Relaxed structures from a DFT study of SiCl3OC(CH3)(CHC(CH3)(O)) adsorbed on Si-terminated IrSi(011) (axes b < a < c)

They can include metastable forms and reference structures, such as a clean host or a free molecule. Learned potentials proposed many of the starting structures, and made any amorphous part.

A slab (C5Cl3H7Ir48O2Si49), relaxed in rev-vdW-DF2 with the first 48 atoms held:
114
Lattice="13.176 0 0 -5.5698 11.9409 0 0 0 25" pbc="T T F"
Si 6.923 2.416 6
Si -0.296 2.818 6
Si 2.237 5.401 6
Si 8.194 5.803 6
Si -2.449 8.386 6
Si 3.507 8.788 6
Si 6.04 11.371 6
Si -1.179 11.774 6
Ir 0.398 0.6 6.788
Ir 4.62 2.107 6.788
Ir 8.888 3.585 6.788
Ir -0.066 5.092 6.788
Ir 4.201 6.571 6.788
Ir 8.423 8.078 6.788
Ir -0.485 9.556 6.788
Ir 3.737 11.063 6.788
Ir 6.696 0.194 7.05
Ir 10.963 1.672 7.05
Ir 2.009 3.179 7.05
Ir 6.277 4.657 7.05
Ir -2.677 6.164 7.05
Ir 1.59 7.643 7.05
Ir 5.812 9.15 7.05
Ir -3.096 10.628 7.05
Si 2.703 0.961 7.837
Si 8.66 1.364 7.837
Si 11.193 3.947 7.837
Si 3.973 4.349 7.837
Si 6.506 6.932 7.837
Si -0.713 7.334 7.837
Si 1.82 9.917 7.837
Si 7.777 10.319 7.837
Si 12.434 0.724 8.916
Si 5.215 1.126 8.916
Si 7.747 3.709 8.916
Si 0.528 4.111 8.916
Si 3.061 6.694 8.916
Si 9.018 7.096 8.916
Si -1.625 9.68 8.916
Si 4.331 10.082 8.916
Ir 10.131 0.415 9.704
Ir 1.222 1.894 9.704
Ir 5.444 3.401 9.704
Ir 9.712 4.879 9.704
Ir 0.758 6.386 9.704
Ir 5.025 7.864 9.704
Ir -3.929 9.371 9.704
Ir 0.339 10.849 9.704
Ir 7.524 1.503 9.901
Ir -1.38 2.974 9.909
Ir 2.836 4.492 9.905
Ir 7.114 5.962 9.911
Ir -1.862 7.46 9.896
Ir 2.431 8.944 9.886
Ir 6.638 10.46 9.909
Ir -2.254 11.933 9.903
Si 3.519 2.271 10.727
Si 4.819 5.634 10.736
Si 7.311 8.243 10.741
Si 0.125 8.626 10.708
Si 2.621 11.225 10.739
Si -4.557 11.613 10.73
Si 9.502 2.649 10.753
Si -1.163 5.249 10.764
Si 0.096 2.159 11.881
Si 6.157 2.498 11.882
Si 8.606 5.132 11.888
Si 1.418 5.504 11.922
Si 3.917 8.111 11.867
Si -3.245 8.453 11.87
Si -0.73 11.067 11.922
Si 5.254 11.467 11.89
Ir 1.599 7.841 12.491
Ir -3.079 10.805 12.54
Ir 6.864 0.284 12.564
Ir 10.976 1.859 12.603
Ir 2.175 3.273 12.554
Ir 6.295 4.841 12.59
Ir -2.504 6.252 12.565
Ir 5.962 9.248 12.588
Ir -1.014 8.825 12.722
Ir 4.21 1.336 12.788
Ir 8.382 2.896 12.819
Ir -0.473 4.348 12.825
Ir 3.679 5.87 12.791
Ir 8.001 7.322 12.805
Ir 3.306 10.282 12.786
Ir 7.494 11.846 12.797
Si 9.087 0.629 13.423
Si 1.875 1.058 13.375
Si 4.417 3.626 13.399
Si 10.36 4.062 13.429
Si 5.66 7.031 13.41
Si 8.221 9.61 13.4
Si -0.261 6.66 13.628
Si 1.017 9.951 13.585
O 0.773 9.93 15.262
H -1.352 11.512 15.283
C -0.228 6.981 15.566
H 1.804 7.699 15.713
C -0.952 8.296 15.729
C -0.503 9.579 15.661
Cl 0.319 3.328 15.903
H 1.634 5.96 16.033
H -1.998 8.176 16.023
C -1.32 10.754 16.086
O -1.119 6.015 16.197
C 1.162 6.943 16.184
H -2.346 10.467 16.351
Cl 10.311 3.741 16.777
Si -0.993 4.568 16.881
H -0.838 11.228 16.956
H 1.103 7.161 17.263
Cl -0.427 4.673 18.841

A slab (C5Cl3H7Ir48O2Si49), relaxed in rev-vdW-DF2 with the first 48 atoms held:
114
Lattice="13.176 0 0 -5.5698 11.9409 0 0 0 25" pbc="T T F"
Si 6.923 2.416 6
Si -0.296 2.818 6
Si 2.237 5.401 6
Si 8.194 5.803 6
Si -2.449 8.386 6
Si 3.507 8.788 6
Si 6.04 11.371 6
Si -1.179 11.774 6
Ir 0.398 0.6 6.788
Ir 4.62 2.107 6.788
Ir 8.888 3.585 6.788
Ir -0.066 5.092 6.788
Ir 4.201 6.571 6.788
Ir 8.423 8.078 6.788
Ir -0.485 9.556 6.788
Ir 3.737 11.063 6.788
Ir 6.696 0.194 7.05
Ir 10.963 1.672 7.05
Ir 2.009 3.179 7.05
Ir 6.277 4.657 7.05
Ir -2.677 6.164 7.05
Ir 1.59 7.643 7.05
Ir 5.812 9.15 7.05
Ir -3.096 10.628 7.05
Si 2.703 0.961 7.837
Si 8.66 1.364 7.837
Si 11.193 3.947 7.837
Si 3.973 4.349 7.837
Si 6.506 6.932 7.837
Si -0.713 7.334 7.837
Si 1.82 9.917 7.837
Si 7.777 10.319 7.837
Si 12.434 0.724 8.916
Si 5.215 1.126 8.916
Si 7.747 3.709 8.916
Si 0.528 4.111 8.916
Si 3.061 6.694 8.916
Si 9.018 7.096 8.916
Si -1.625 9.68 8.916
Si 4.331 10.082 8.916
Ir 10.131 0.415 9.704
Ir 1.222 1.894 9.704
Ir 5.444 3.401 9.704
Ir 9.712 4.879 9.704
Ir 0.758 6.386 9.704
Ir 5.025 7.864 9.704
Ir -3.929 9.371 9.704
Ir 0.339 10.849 9.704
Ir 7.509 1.492 9.89
Ir -1.371 2.974 9.883
Ir 2.836 4.49 9.911
Ir 7.12 5.963 9.906
Ir -1.848 7.473 9.903
Ir 2.424 8.945 9.911
Ir 6.639 10.461 9.909
Ir -2.259 11.931 9.911
Si 3.507 2.272 10.743
Si 9.499 2.656 10.698
Si -1.184 5.255 10.744
Si 4.818 5.641 10.735
Si 7.32 8.242 10.735
Si 2.638 11.225 10.744
Si -4.552 11.604 10.736
Si 0.129 8.619 10.758
Si 0.119 2.142 11.867
Si 6.125 2.487 11.87
Si 8.644 5.098 11.926
Si 1.451 5.495 11.893
Si 3.905 8.121 11.884
Si -3.213 8.465 11.885
Si -0.768 11.1 11.89
Si 5.225 11.47 11.921
Ir 6.872 0.279 12.544
Ir 10.974 1.869 12.474
Ir 2.16 3.279 12.596
Ir 6.299 4.835 12.551
Ir -2.51 6.25 12.575
Ir 1.605 7.825 12.609
Ir 5.974 9.244 12.572
Ir -3.077 10.81 12.591
Ir 8.361 2.852 12.708
Ir 4.2 1.353 12.805
Ir -0.501 4.308 12.79
Ir 3.694 5.872 12.801
Ir 8.013 7.307 12.793
Ir -0.988 8.867 12.826
Ir 3.328 10.311 12.791
Ir 7.486 11.841 12.789
Si 1.858 1.06 13.413
Si 4.421 3.639 13.406
Si -0.285 6.597 13.424
Si 5.676 7.031 13.392
Si 8.22 9.597 13.4
Si 0.999 10.03 13.43
Si 9.112 0.682 13.602
Si 10.384 3.964 13.595
O 10.165 3.898 15.274
H 7.995 5.433 15.347
C 9.178 0.937 15.543
H 11.231 1.622 15.672
C 8.908 3.527 15.712
C 8.469 2.242 15.789
H 5.449 11.804 15.9
C 10.586 0.852 16.116
H 7.422 2.15 16.087
O 2.848 11.764 16.089
C 8.086 4.692 16.16
Cl 5.408 0.37 16.426
H 7.082 4.386 16.481
H 8.597 5.193 16.997
Si 1.619 11.534 17.104
H 10.554 1.003 17.207
Cl 1.397 9.509 17.226
Cl 7.547 0.383 18.957
